Relaxed crystal structures

Na3Fe2CuAs3 (Cmme), relaxed in r2SCAN:
{"group": "Cmme", "cell": {"a": 17.003, "b": 5.751, "c": 6.918}, "sites": [["Cu", "4a", 0.25, 0, 0], ["Fe", "8h", 0.0813, 0, 0], ["As", "4g", 0, 0.25, 0.2082], ["As", "8n", 0.3375, 0.25, 0.2057], ["Na", "4g", 0, 0.25, 0.6414], ["Na", "8n", 0.3305, 0.25, 0.6557]]}

Zr2CrFeGe2 (P21/m), relaxed in r2SCAN:
{"group": "P2_1/m", "cell": {"a": 6.714, "b": 3.785, "c": 7.906, "beta": 89.56}, "sites": [["Zr", "2e", 0.0422, 0.25, 0.1708], ["Zr", "2e", 0.5345, 0.25, 0.3239], ["Cr", "2e", 0.1321, 0.25, 0.5576], ["Fe", "2e", 0.623, 0.25, 0.9472], ["Ge", "2e", 0.7578, 0.25, 0.6381], ["Ge", "2e", 0.2577, 0.25, 0.8701]]}

Hf2CrFeGe2 (P21/m), relaxed in r2SCAN:
{"group": "P2_1/m", "cell": {"a": 6.632, "b": 3.739, "c": 7.837, "beta": 89.54}, "sites": [["Hf", "2e", 0.0428, 0.25, 0.1702], ["Hf", "2e", 0.5363, 0.25, 0.3255], ["Cr", "2e", 0.1329, 0.25, 0.5577], ["Fe", "2e", 0.6244, 0.25, 0.9458], ["Ge", "2e", 0.7575, 0.25, 0.6385], ["Ge", "2e", 0.2569, 0.25, 0.8692]]}
